Relaxed structures: Fd-3m HfW2(100) on Pm-3m ScAl3(100)

5 cells of HfW2(100) on 9 of ScAl3(100), with [031] along [010]; the film is strained by +2.4% and +2.4% in the plane and −2.0% along its normal. The learned potential PET-MAD placed the film on the substrate, for up to three pairs of terminations. DFT then relaxed up to 6 Å on each side of the interface, with the rest of the substrate held and the rest of the film rigid, and the same atoms of each slab alone.

The interface (81 Al, 35 Hf, 27 Sc and 70 W atoms), relaxed in r2SCAN+rVV10:
213
Lattice="12.2383 0 0 0 12.2383 0 0 0 38.4" pbc="T T F"
Sc 0 0.003 7.218
Sc 4.079 0.003 7.218
Sc 8.159 0.003 7.218
Al 2.039 2.045 7.196
Al 6.119 2.045 7.196
Al 10.198 2.045 7.196
Sc 0 4.083 7.218
Sc 4.079 4.083 7.218
Sc 8.159 4.083 7.218
Al 2.039 6.124 7.196
Al 6.119 6.124 7.196
Al 10.198 6.124 7.196
Sc 0 8.162 7.218
Sc 4.079 8.162 7.218
Sc 8.159 8.162 7.218
Al 2.039 10.204 7.196
Al 6.119 10.204 7.196
Al 10.198 10.204 7.196
Al 2.042 0.006 9.225
Al 6.121 0.006 9.225
Al 10.2 0.006 9.225
Al 0 2.043 9.225
Al 4.08 2.043 9.225
Al 8.159 2.043 9.225
Al 2.042 4.086 9.225
Al 6.121 4.086 9.225
Al 10.2 4.086 9.225
Al 0 6.122 9.225
Al 4.08 6.122 9.225
Al 8.159 6.122 9.225
Al 2.042 8.165 9.225
Al 6.121 8.165 9.225
Al 10.2 8.165 9.225
Al 0 10.202 9.225
Al 4.08 10.202 9.225
Al 8.159 10.202 9.225
Sc 0 0.001 11.299
Sc 4.079 0.001 11.299
Sc 8.159 0.001 11.299
Al 2.041 2.042 11.292
Al 6.12 2.042 11.292
Al 10.2 2.042 11.292
Sc 0 4.08 11.299
Sc 4.079 4.08 11.299
Sc 8.159 4.08 11.299
Al 2.041 6.121 11.292
Al 6.12 6.121 11.292
Al 10.2 6.121 11.292
Sc 0 8.16 11.299
Sc 4.079 8.16 11.299
Sc 8.159 8.16 11.299
Al 2.041 10.201 11.292
Al 6.12 10.201 11.292
Al 10.2 10.201 11.292
Al 6.146 0.045 13.323
Al 2.025 0.052 13.3
Al 8.116 6.11 13.345
Al 2.031 8.138 13.344
Al 6.126 8.103 13.337
Al 10.223 8.174 13.342
Al 0.001 10.177 13.327
Al 4.055 10.186 13.273
Al 8.204 10.252 13.332
Al 10.165 0.031 13.383
Al 8.136 2.02 13.395
Al 0.028 2.103 13.394
Al 4.028 2.091 13.389
Al 6.028 4.095 13.441
Al 10.204 4.057 13.388
Al 0.053 6.086 13.402
Al 4.105 6.099 13.424
Al 2.08 4.075 13.498
Al 6.162 10.207 15.033
Al 10.166 6.123 15.168
Al 1.988 10.206 15.222
Al 6.003 1.997 15.251
Al 10.185 2.03 15.306
Al 2.142 6.147 15.277
Al 10.246 10.246 15.279
Sc 4.024 12.133 15.26
Sc 0.038 12.227 15.309
Sc 8.047 4.066 15.42
Sc 8.218 8.241 15.356
Sc 4.132 8.319 15.386
Sc 12.209 8.138 15.509
Al 2.08 2.039 15.589
Al 6.137 6.217 15.62
Sc 0.006 4.133 15.7
Sc 8.115 12.234 15.738
Sc 4.224 4.043 16.57
Al 11.981 1.78 17.339
Al 8.689 6.209 17.299
Al 5.88 11.161 17.324
Al 2.042 8.799 17.432
Al 4.31 1.231 17.628
Al 9.539 3.26 17.636
Al 11.917 10.467 17.626
Al 2.085 11.879 17.566
Al 6.907 2.387 17.674
Al 4.31 6.823 17.703
Al 6.51 8.346 17.663
Al 9.364 9.672 17.674
Al 1.67 5.791 17.809
Al 9.343 0.398 18.898
Al 2.008 2.872 18.93
Al 6.564 5.158 18.869
Al 11.891 7.754 18.949
Al 4.224 9.951 19.011
W 8.589 7.755 19.421
W 7.407 10.203 19.388
W 0.196 0.296 19.467
W 6.274 0.443 19.467
W 5.003 2.81 19.504
W 3.717 5.169 19.521
W 9.928 5.22 19.506
W 11.211 2.908 19.554
W 1.406 10.182 19.609
W 2.606 7.581 19.663
Hf 3.197 0.352 20.43
Hf 8.112 2.83 20.438
Hf 10.536 10.167 20.402
Hf 0.724 5.233 20.52
Hf 5.618 7.655 20.451
W 10.559 0.97 21.317
W 8.075 5.869 21.279
W 10.497 7.097 21.291
W 5.655 10.771 21.32
W 8.09 11.999 21.302
W 0.753 2.152 21.355
W 3.181 3.391 21.395
W 5.623 4.621 21.372
W 0.737 8.292 21.392
W 3.191 9.516 21.416
Hf 8.075 8.929 22.209
Hf 5.651 1.577 22.253
Hf 10.521 4.032 22.261
Hf 3.181 6.449 22.3
Hf 0.732 11.365 22.27
W 2.576 1.553 23.195
W 8.704 1.58 23.173
W 1.339 4.013 23.205
W 7.485 4.024 23.178
W 0.098 6.468 23.202
W 6.255 6.473 23.18
W 5.044 8.921 23.194
W 11.117 8.92 23.174
W 3.816 11.371 23.194
W 9.916 11.364 23.162
Hf 11.746 1.564 24.117
Hf 4.418 4.016 24.132
Hf 9.294 6.478 24.097
Hf 1.957 8.916 24.14
Hf 6.868 11.367 24.103
W 4.411 0.961 25.033
W 6.858 2.185 25.033
W 9.306 3.409 25.033
W 11.754 4.633 25.033
W 1.963 5.857 25.033
W 4.411 7.08 25.033
W 6.858 8.304 25.033
W 9.306 9.528 25.033
W 11.754 10.752 25.033
W 1.963 11.976 25.033
Hf 9.306 0.349 25.959
Hf 1.963 2.797 25.959
Hf 6.858 5.245 25.959
Hf 11.754 7.692 25.959
Hf 4.411 10.14 25.959
W 0.129 0.347 26.89
W 6.245 0.352 26.888
W 5.024 2.795 26.89
W 11.141 2.8 26.888
W 3.798 5.248 26.888
W 9.92 5.242 26.89
W 2.577 7.69 26.89
W 8.693 7.695 26.888
W 1.35 10.143 26.888
W 7.472 10.138 26.89
Hf 3.187 0.349 27.828
Hf 8.082 2.797 27.828
Hf 0.739 5.244 27.828
Hf 5.634 7.692 27.828
Hf 10.53 10.14 27.828
W 10.533 0.965 28.738
W 0.743 2.188 28.732
W 3.19 3.413 28.738
W 5.638 4.636 28.732
W 8.085 5.86 28.738
W 10.533 7.084 28.732
W 0.742 8.308 28.738
W 3.19 9.531 28.732
W 5.637 10.755 28.738
W 8.086 11.979 28.732
Hf 5.641 1.575 29.647
Hf 10.536 4.023 29.647
Hf 3.193 6.471 29.647
Hf 8.088 8.918 29.647
Hf 0.746 11.366 29.647
W 2.591 1.552 30.521
W 8.682 1.598 30.521
W 1.339 4.046 30.521
W 7.486 3.999 30.521
W 0.143 6.447 30.521
W 6.234 6.494 30.521
W 5.038 8.895 30.521
W 11.129 8.941 30.521
W 9.934 11.342 30.521
W 3.786 11.389 30.521
Hf 11.767 1.582 31.241
Hf 4.424 4.029 31.241
Hf 9.319 6.477 31.241
Hf 1.976 8.925 31.241
Hf 6.872 11.372 31.241

The strained slab of Fd-3m HfW2(100) alone (35 Hf and 70 W atoms), relaxed in r2SCAN+rVV10:
105
Lattice="12.2383 0 0 0 12.2383 0 0 0 25.6" pbc="T T F"
W 0.135 0.287 7.017
W 6.161 0.489 7.016
W 5.03 2.735 7.016
W 11.056 2.937 7.016
W 9.927 5.182 7.016
W 3.714 5.384 7.016
W 2.583 7.631 7.016
W 8.608 7.832 7.016
W 7.478 10.078 7.016
W 1.266 10.279 7.016
Hf 3.148 0.388 7.822
Hf 8.043 2.836 7.822
Hf 0.7 5.284 7.822
Hf 5.596 7.731 7.822
Hf 10.491 10.179 7.822
W 10.492 1.001 8.677
W 0.699 2.224 8.677
W 3.149 3.448 8.677
W 5.594 4.671 8.677
W 8.045 5.896 8.677
W 10.489 7.119 8.677
W 0.702 8.344 8.678
W 3.146 9.567 8.677
W 5.597 10.792 8.678
W 8.042 12.014 8.677
Hf 5.596 1.612 9.644
Hf 10.491 4.06 9.644
Hf 3.148 6.508 9.644
Hf 8.043 8.955 9.644
Hf 0.7 11.403 9.644
W 2.538 1.61 10.539
W 8.653 1.614 10.539
W 1.31 4.062 10.539
W 7.434 4.058 10.539
W 0.09 6.506 10.539
W 6.205 6.509 10.539
W 4.986 8.954 10.539
W 11.101 8.957 10.539
W 3.758 11.405 10.539
W 9.881 11.401 10.539
Hf 11.715 1.612 11.48
Hf 4.372 4.06 11.48
Hf 9.267 6.508 11.48
Hf 1.924 8.955 11.48
Hf 6.819 11.403 11.48
W 4.372 1 12.39
W 6.819 2.224 12.39
W 9.267 3.448 12.39
W 11.715 4.672 12.39
W 1.924 5.896 12.39
W 4.372 7.12 12.39
W 6.819 8.343 12.39
W 9.267 9.567 12.39
W 11.715 10.791 12.39
W 1.924 12.015 12.39
Hf 9.267 0.389 13.316
Hf 1.924 2.836 13.316
Hf 6.819 5.284 13.316
Hf 11.715 7.731 13.316
Hf 4.372 10.179 13.316
W 0.09 0.386 14.247
W 6.207 0.392 14.245
W 4.985 2.834 14.247
W 11.102 2.839 14.245
W 3.759 5.287 14.245
W 9.881 5.282 14.247
W 2.538 7.729 14.247
W 8.654 7.734 14.245
W 1.311 10.182 14.245
W 7.433 10.177 14.247
Hf 3.148 0.388 15.185
Hf 8.043 2.836 15.185
Hf 0.7 5.283 15.185
Hf 5.595 7.731 15.185
Hf 10.491 10.179 15.185
W 10.494 1.004 16.095
W 0.704 2.227 16.089
W 3.151 3.452 16.095
W 5.599 4.675 16.089
W 8.046 5.899 16.095
W 10.494 7.123 16.089
W 0.703 8.347 16.095
W 3.151 9.57 16.089
W 5.598 10.795 16.095
W 8.047 12.018 16.089
Hf 5.602 1.614 17.004
Hf 10.497 4.062 17.004
Hf 3.154 6.51 17.004
Hf 8.05 8.957 17.004
Hf 0.707 11.405 17.004
W 2.552 1.591 17.878
W 8.643 1.637 17.878
W 7.447 4.038 17.878
W 1.3 4.085 17.878
W 0.104 6.486 17.878
W 6.195 6.533 17.878
W 5 8.934 17.878
W 11.09 8.98 17.878
W 3.747 11.428 17.878
W 9.895 11.381 17.878
Hf 11.728 1.621 18.598
Hf 4.385 4.068 18.598
Hf 9.28 6.516 18.598
Hf 1.937 8.964 18.598
Hf 6.833 11.411 18.598

The interface (81 Al, 35 Hf, 27 Sc and 70 W atoms), relaxed in r2SCAN+rVV10:
213
Lattice="12.2383 0 0 0 12.2383 0 0 0 38.4" pbc="T T F"
Al 2.039 2.045 7.438
Al 6.119 2.045 7.438
Al 10.198 2.045 7.438
Al 2.039 6.124 7.438
Al 6.119 6.124 7.438
Al 10.198 6.124 7.438
Al 2.039 10.204 7.438
Al 6.119 10.204 7.438
Al 10.198 10.204 7.438
Sc 0 0.003 7.46
Sc 4.079 0.003 7.46
Sc 8.159 0.003 7.46
Sc 0 4.083 7.46
Sc 4.079 4.083 7.46
Sc 8.159 4.083 7.46
Sc 0 8.162 7.46
Sc 4.079 8.162 7.46
Sc 8.159 8.162 7.46
Al 2.042 0.006 9.467
Al 6.121 0.006 9.467
Al 10.2 0.006 9.467
Al 0 2.043 9.467
Al 4.08 2.043 9.467
Al 8.159 2.043 9.467
Al 2.042 4.086 9.467
Al 6.121 4.086 9.467
Al 10.2 4.086 9.467
Al 0 6.122 9.467
Al 4.08 6.122 9.467
Al 8.159 6.122 9.467
Al 2.042 8.165 9.467
Al 6.121 8.165 9.467
Al 10.2 8.165 9.467
Al 0 10.202 9.467
Al 4.08 10.202 9.467
Al 8.159 10.202 9.467
Sc 0 0.001 11.542
Sc 4.079 0.001 11.542
Sc 8.159 0.001 11.542
Al 2.041 2.042 11.535
Al 6.12 2.042 11.535
Al 10.2 2.042 11.535
Sc 0 4.08 11.542
Sc 4.079 4.08 11.542
Sc 8.159 4.08 11.542
Al 2.041 6.121 11.535
Al 6.12 6.121 11.535
Al 10.2 6.121 11.535
Sc 0 8.16 11.542
Sc 4.079 8.16 11.542
Sc 8.159 8.16 11.542
Al 2.041 10.201 11.535
Al 6.12 10.201 11.535
Al 10.2 10.201 11.535
Al 10.249 0.006 13.507
Al 8.18 2.148 13.542
Al 8.139 10.094 13.545
Al 6.072 12.233 13.507
Al 4.109 2.027 13.62
Al 12.231 2.01 13.609
Al 2.054 4.041 13.595
Al 6.122 4.107 13.606
Al 10.202 4.084 13.603
Al 0 6.133 13.6
Al 4.082 6.106 13.6
Al 8.16 6.119 13.588
Al 10.197 8.133 13.607
Al 2.027 8.198 13.596
Al 6.118 8.154 13.602
Al 4.09 10.227 13.609
Al 12.21 10.212 13.621
Al 2.04 12.237 13.635
Sc 8.162 0.006 15.178
Al 2.094 1.941 15.6
Al 6.293 2.101 15.578
Sc 12.215 4.034 15.605
Al 2.042 6.118 15.563
Sc 4.109 8.201 15.604
Al 10.021 10.137 15.586
Al 1.987 10.297 15.606
Sc 4.31 0.002 15.73
Sc 4.131 4.023 15.706
Sc 8.185 4.243 15.693
Al 6.042 6.144 15.66
Al 10.281 6.09 15.658
Sc 8.136 7.989 15.693
Sc 12.189 8.217 15.708
Sc 12.006 12.232 15.736
Al 10.087 2.121 15.936
Al 6.237 10.114 15.908
Al 2.173 8.069 17.449
Al 6.917 0.001 17.488
Al 1.914 4.164 17.451
Al 9.364 12.227 17.515
Al 0.568 1.981 17.713
Al 3.53 10.246 17.71
Al 6.008 4.672 17.863
Al 0.32 6.123 17.872
Al 3.765 6.108 17.878
Al 10.317 7.557 17.863
Al 10.422 4.345 18.082
Al 5.91 7.877 18.081
Al 8.235 2.91 18.205
Al 8.098 9.31 18.209
Al 3.244 0.704 18.314
Al 5.516 1.965 18.262
Al 10.81 10.271 18.263
Al 0.854 11.517 18.307
Hf 8.166 6.109 19.225
Hf 10.729 1.297 19.411
Hf 3.546 3.631 19.425
Hf 0.542 8.59 19.426
Hf 5.608 10.919 19.414
W 0.287 3.763 19.859
W 3.807 8.459 19.856
W 7.538 1.15 20.018
W 8.797 11.062 20.03
W 1.458 1.216 20.145
W 11.174 6.048 20.105
W 5.158 6.173 20.106
W 2.636 11.002 20.144
W 6.449 3.544 20.206
W 9.887 8.674 20.209
Hf 2.047 6.11 20.896
Hf 9.41 3.663 21.001
Hf 6.925 8.553 21.003
Hf 4.502 1.165 21.09
Hf 11.832 11.054 21.091
W 9.4 0.618 21.925
W 11.86 1.883 21.927
W 2.051 3.087 21.897
W 6.965 5.495 21.921
W 9.369 6.721 21.922
W 2.045 9.132 21.897
W 4.474 10.335 21.927
W 6.934 11.601 21.925
W 4.538 4.281 21.961
W 11.797 7.936 21.963
Hf 11.854 4.89 22.801
Hf 4.481 7.327 22.8
Hf 6.958 2.424 22.854
Hf 9.377 9.793 22.856
Hf 2.049 12.228 22.863
W 11.23 0.005 23.784
W 3.88 2.44 23.788
W 10.01 2.453 23.768
W 2.655 4.896 23.758
W 8.781 4.886 23.779
W 1.443 7.321 23.758
W 7.554 7.33 23.779
W 0.217 9.777 23.788
W 6.325 9.763 23.768
W 5.106 12.212 23.783
Hf 0.825 2.437 24.688
Hf 5.72 4.885 24.688
Hf 10.616 7.332 24.688
Hf 3.273 9.78 24.688
Hf 8.168 12.228 24.688
W 3.273 0.601 25.613
W 5.72 1.825 25.613
W 8.168 3.049 25.613
W 10.616 4.273 25.613
W 0.825 5.497 25.613
W 3.273 6.72 25.613
W 5.72 7.944 25.613
W 8.168 9.168 25.613
W 10.616 10.392 25.613
W 0.825 11.616 25.613
Hf 10.617 1.211 26.557
Hf 3.273 3.659 26.557
Hf 8.169 6.107 26.557
Hf 0.826 8.555 26.557
Hf 5.721 11.002 26.557
W 1.438 1.212 27.484
W 7.558 1.212 27.481
W 0.215 3.66 27.481
W 6.333 3.66 27.484
W 5.11 6.108 27.481
W 11.229 6.108 27.484
W 3.886 8.556 27.484
W 10.005 8.555 27.481
W 2.662 11.003 27.481
W 8.781 11.003 27.484
Hf 4.498 1.211 28.407
Hf 9.394 3.659 28.407
Hf 2.051 6.106 28.407
Hf 6.946 8.554 28.407
Hf 11.841 11.002 28.407
W 9.387 0.602 29.342
W 11.848 1.83 29.344
W 2.044 3.049 29.342
W 4.505 4.277 29.344
W 6.94 5.497 29.342
W 9.4 6.725 29.344
W 11.835 7.944 29.342
W 2.057 9.173 29.344
W 4.492 10.392 29.342
W 6.952 11.62 29.344
Hf 6.948 2.439 30.182
Hf 11.844 4.887 30.182
Hf 4.501 7.335 30.182
Hf 9.396 9.782 30.182
Hf 2.053 12.23 30.182
W 5.061 0.081 31.003
W 3.934 2.343 31.001
W 9.956 2.529 31.003
W 8.829 4.791 31.001
W 2.613 4.977 31.003
W 1.486 7.238 31.001
W 7.508 7.424 31.003
W 6.381 9.686 31.001
W 0.165 9.872 31.003
W 11.277 12.134 31.001

The strained slab of Fd-3m HfW2(100) alone (35 Hf and 70 W atoms), relaxed in r2SCAN+rVV10:
105
Lattice="12.2383 0 0 0 12.2383 0 0 0 25.6" pbc="T T F"
Hf 10.632 1.204 7.011
Hf 3.304 3.658 7.014
Hf 8.181 6.097 7.012
Hf 0.827 8.54 7.013
Hf 5.741 10.997 7.012
W 1.48 1.149 7.774
W 7.538 1.246 7.774
W 6.377 3.596 7.773
W 0.191 3.697 7.774
W 11.273 6.046 7.78
W 5.087 6.147 7.772
W 3.929 8.491 7.783
W 9.981 8.598 7.777
W 8.824 10.945 7.774
W 2.638 11.045 7.784
Hf 4.513 1.203 8.657
Hf 9.403 3.649 8.656
Hf 2.061 6.096 8.656
Hf 6.957 8.545 8.657
Hf 11.85 10.992 8.657
W 9.402 0.587 9.503
W 11.857 1.818 9.504
W 2.059 3.034 9.5
W 4.515 4.265 9.506
W 6.952 5.48 9.504
W 9.406 6.712 9.501
W 11.845 7.928 9.504
W 2.063 9.16 9.498
W 4.506 10.378 9.497
W 6.962 11.609 9.506
Hf 6.957 2.425 10.447
Hf 11.852 4.873 10.446
Hf 4.508 7.322 10.446
Hf 9.403 9.769 10.446
Hf 2.062 12.216 10.445
W 3.896 2.432 11.375
W 10.018 2.419 11.376
W 2.673 4.866 11.375
W 8.79 4.879 11.376
W 1.448 7.327 11.376
W 7.568 7.314 11.375
W 0.227 9.762 11.375
W 6.343 9.774 11.375
W 5.122 12.209 11.376
W 11.239 12.222 11.375
Hf 0.837 2.425 12.288
Hf 5.733 4.873 12.288
Hf 10.628 7.32 12.288
Hf 3.285 9.768 12.288
Hf 8.18 12.216 12.288
W 3.285 0.589 13.214
W 5.733 1.813 13.214
W 8.18 3.037 13.214
W 10.628 4.261 13.214
W 0.837 5.485 13.214
W 3.285 6.709 13.214
W 5.733 7.932 13.214
W 8.18 9.156 13.214
W 10.628 10.38 13.214
W 0.837 11.604 13.214
Hf 10.629 1.2 14.158
Hf 3.286 3.647 14.158
Hf 8.181 6.095 14.158
Hf 0.838 8.543 14.158
Hf 5.734 10.99 14.158
W 1.451 1.201 15.085
W 7.57 1.201 15.082
W 0.227 3.648 15.082
W 6.346 3.648 15.085
W 5.122 6.096 15.082
W 11.241 6.096 15.085
W 3.898 8.544 15.085
W 10.018 8.544 15.082
W 2.675 10.991 15.082
W 8.794 10.992 15.085
Hf 4.511 1.199 16.008
Hf 9.406 3.647 16.008
Hf 2.063 6.095 16.008
Hf 6.958 8.542 16.008
Hf 11.854 10.99 16.008
W 9.4 0.59 16.943
W 11.86 1.818 16.944
W 2.057 3.037 16.943
W 4.517 4.266 16.944
W 6.952 5.485 16.943
W 9.412 6.713 16.944
W 11.847 7.933 16.943
W 2.069 9.161 16.944
W 4.504 10.38 16.943
W 6.965 11.609 16.944
Hf 6.961 2.428 17.783
Hf 11.856 4.875 17.783
Hf 4.513 7.323 17.783
Hf 9.408 9.771 17.783
Hf 2.065 12.218 17.783
W 5.073 0.07 18.603
W 3.946 2.331 18.602
W 9.968 2.517 18.603
W 8.841 4.779 18.602
W 2.625 4.965 18.603
W 1.498 7.226 18.602
W 7.521 7.412 18.603
W 6.394 9.674 18.602
W 0.178 9.86 18.603
W 11.289 12.122 18.602

The interface (81 Al, 35 Hf, 27 Sc and 70 W atoms), relaxed in r2SCAN+rVV10:
213
Lattice="12.2383 0 0 0 12.2383 0 0 0 38.4" pbc="T T F"
Al 2.038 0.002 7.092
Al 6.117 0.002 7.092
Al 10.197 0.002 7.092
Al 0.001 2.037 7.093
Al 4.08 2.037 7.093
Al 8.159 2.037 7.093
Al 2.038 4.082 7.092
Al 6.117 4.082 7.092
Al 10.197 4.082 7.092
Al 0.001 6.117 7.093
Al 4.08 6.117 7.093
Al 8.159 6.117 7.093
Al 2.038 8.161 7.092
Al 6.117 8.161 7.092
Al 10.197 8.161 7.092
Al 0.001 10.196 7.093
Al 4.08 10.196 7.093
Al 8.159 10.196 7.093
Al 2.039 2.041 9.134
Al 6.118 2.041 9.134
Al 10.198 2.041 9.134
Al 2.039 6.12 9.134
Al 6.118 6.12 9.134
Al 10.198 6.12 9.134
Al 2.039 10.2 9.134
Al 6.118 10.2 9.134
Al 10.198 10.2 9.134
Sc 4.077 -0.001 9.192
Sc 8.157 -0.001 9.192
Sc 12.236 -0.001 9.192
Sc 4.077 4.078 9.192
Sc 8.157 4.078 9.192
Sc 12.236 4.078 9.192
Sc 4.077 8.158 9.192
Sc 8.157 8.158 9.192
Sc 12.236 8.158 9.192
Al 2.04 0.001 11.222
Al 6.12 0.001 11.222
Al 10.199 0.001 11.222
Al 4.077 2.039 11.222
Al 8.157 2.039 11.222
Al 12.236 2.039 11.222
Al 2.04 4.08 11.222
Al 6.12 4.08 11.222
Al 10.199 4.08 11.222
Al 4.077 6.118 11.222
Al 8.157 6.118 11.222
Al 12.236 6.118 11.222
Al 2.04 8.159 11.222
Al 6.12 8.159 11.222
Al 10.199 8.159 11.222
Al 4.077 10.198 11.222
Al 8.157 10.198 11.222
Al 12.236 10.198 11.222
Sc 4.05 0.005 13.248
Sc 8.158 0.001 13.238
Sc 0.029 4.093 13.231
Sc 8.163 4.073 13.187
Sc 4.048 8.145 13.21
Sc 0.001 0.027 13.314
Al 2.041 2.047 13.328
Al 6.139 2.018 13.295
Al 10.197 2.053 13.323
Sc 4.117 4.072 13.278
Al 2.061 6.092 13.338
Al 6.125 6.124 13.276
Al 10.207 6.124 13.288
Sc -0.001 8.143 13.342
Sc 8.141 8.16 13.259
Al 2.008 10.21 13.348
Al 6.077 10.188 13.266
Al 10.206 10.205 13.293
Al 8.159 10.175 15.242
Al 10.162 0.008 15.331
Al 4.119 2.02 15.278
Al 6.332 4.071 15.291
Al 10.129 4.146 15.262
Al 8.184 6.1 15.26
Al 2.086 8.098 15.32
Al 5.908 8.286 15.33
Al 6.133 12.078 15.289
Al 8.115 1.979 15.428
Al 12.178 2.288 15.378
Al 2.115 4.023 15.432
Al 0.029 5.938 15.444
Al 4.206 6.148 15.372
Al 10.17 8.131 15.381
Al 3.907 10.211 15.405
Al 2.056 0.094 15.505
Al 12.232 10.265 15.499
Sc 7.944 8.198 17.223
Al 9.934 2.524 17.294
Al 2.368 6.01 17.3
Sc 12.118 0.443 17.395
Al 5.12 0.89 17.418
Sc 4.578 3.963 17.371
Sc 12.21 7.945 17.411
Al 9.973 6.044 17.542
Al 5.371 9.965 17.609
Sc 8.284 11.707 17.586
Al 2.277 2.228 17.685
Al 7.311 5.101 17.766
Al 2.734 8.806 17.829
Sc 0.058 4.336 18.467
Sc 2.653 11.663 18.634
Sc 5.103 6.988 18.665
Sc 7.364 2.149 18.753
Al 9.849 9.384 19.165
W 9.272 4.345 19.534
W 4.289 2.057 19.615
W 3.057 4.417 19.561
W 1.852 6.993 19.641
W 0.732 9.372 19.604
W 5.713 11.775 19.594
W 10.475 1.743 19.671
W 8.178 6.787 19.683
W 6.967 9.465 19.651
W 11.568 11.648 19.725
Hf 1.275 1.876 20.497
Hf 6.162 4.463 20.51
Hf 11.114 6.842 20.487
Hf 3.816 9.33 20.533
Hf 8.627 11.786 20.672
W 3.769 0.138 21.394
W 6.186 1.391 21.432
W 8.652 2.593 21.43
W 11.121 3.769 21.362
W 1.289 5.004 21.354
W 3.751 6.274 21.387
W 6.232 7.481 21.408
W 1.341 11.126 21.43
W 8.663 8.669 21.515
W 11.106 9.9 21.533
Hf 3.737 3.193 22.345
Hf 8.659 5.626 22.344
Hf 11.11 0.736 22.402
Hf 1.321 8.079 22.363
Hf 6.206 10.534 22.37
W 1.928 0.742 23.269
W 8.035 0.765 23.3
W 0.694 3.182 23.255
W 6.808 3.209 23.273
W 5.587 5.642 23.261
W 11.722 5.613 23.255
W 4.375 8.086 23.262
W 10.508 8.051 23.294
W 3.164 10.532 23.269
W 9.266 10.526 23.32
Hf 4.977 0.747 24.206
Hf 9.889 3.195 24.206
Hf 2.533 5.633 24.193
Hf 7.42 8.069 24.216
Hf 0.115 10.53 24.229
W 9.881 0.128 25.122
W 0.091 1.351 25.122
W 2.538 2.575 25.122
W 4.986 3.799 25.122
W 7.434 5.023 25.122
W 9.881 6.247 25.122
W 0.091 7.471 25.122
W 2.538 8.694 25.122
W 4.986 9.918 25.122
W 7.434 11.142 25.122
Hf 7.434 1.963 26.048
Hf 0.091 4.411 26.048
Hf 4.986 6.859 26.048
Hf 9.881 9.306 26.048
Hf 2.538 11.754 26.048
W 4.373 1.966 26.977
W 10.495 1.961 26.978
W 3.152 4.409 26.978
W 9.268 4.414 26.977
W 1.925 6.862 26.977
W 8.047 6.856 26.978
W 0.704 9.304 26.978
W 6.821 9.309 26.977
W 5.6 11.752 26.978
W 11.716 11.757 26.977
Hf 1.314 1.963 27.917
Hf 6.21 4.411 27.917
Hf 11.105 6.858 27.917
Hf 3.762 9.306 27.917
Hf 8.657 11.754 27.917
W 3.765 0.131 28.827
W 6.213 1.355 28.821
W 8.66 2.579 28.827
W 11.109 3.802 28.821
W 1.317 5.027 28.827
W 3.766 6.25 28.821
W 6.213 7.474 28.827
W 8.661 8.698 28.821
W 11.108 9.922 28.827
W 1.318 11.145 28.821
Hf 11.111 0.742 29.736
Hf 3.768 3.189 29.736
Hf 8.664 5.637 29.736
Hf 1.321 8.085 29.736
Hf 6.216 10.532 29.736
W 8.061 0.718 30.61
W 1.914 0.765 30.609
W 0.718 3.166 30.61
W 6.809 3.212 30.609
W 5.614 5.613 30.61
W 11.705 5.66 30.609
W 4.362 8.108 30.609
W 10.509 8.061 30.61
W 3.166 10.509 30.61
W 9.257 10.555 30.609
Hf 4.999 0.748 31.33
Hf 9.895 3.196 31.33
Hf 2.552 5.643 31.33
Hf 7.447 8.091 31.33
Hf 0.104 10.539 31.33
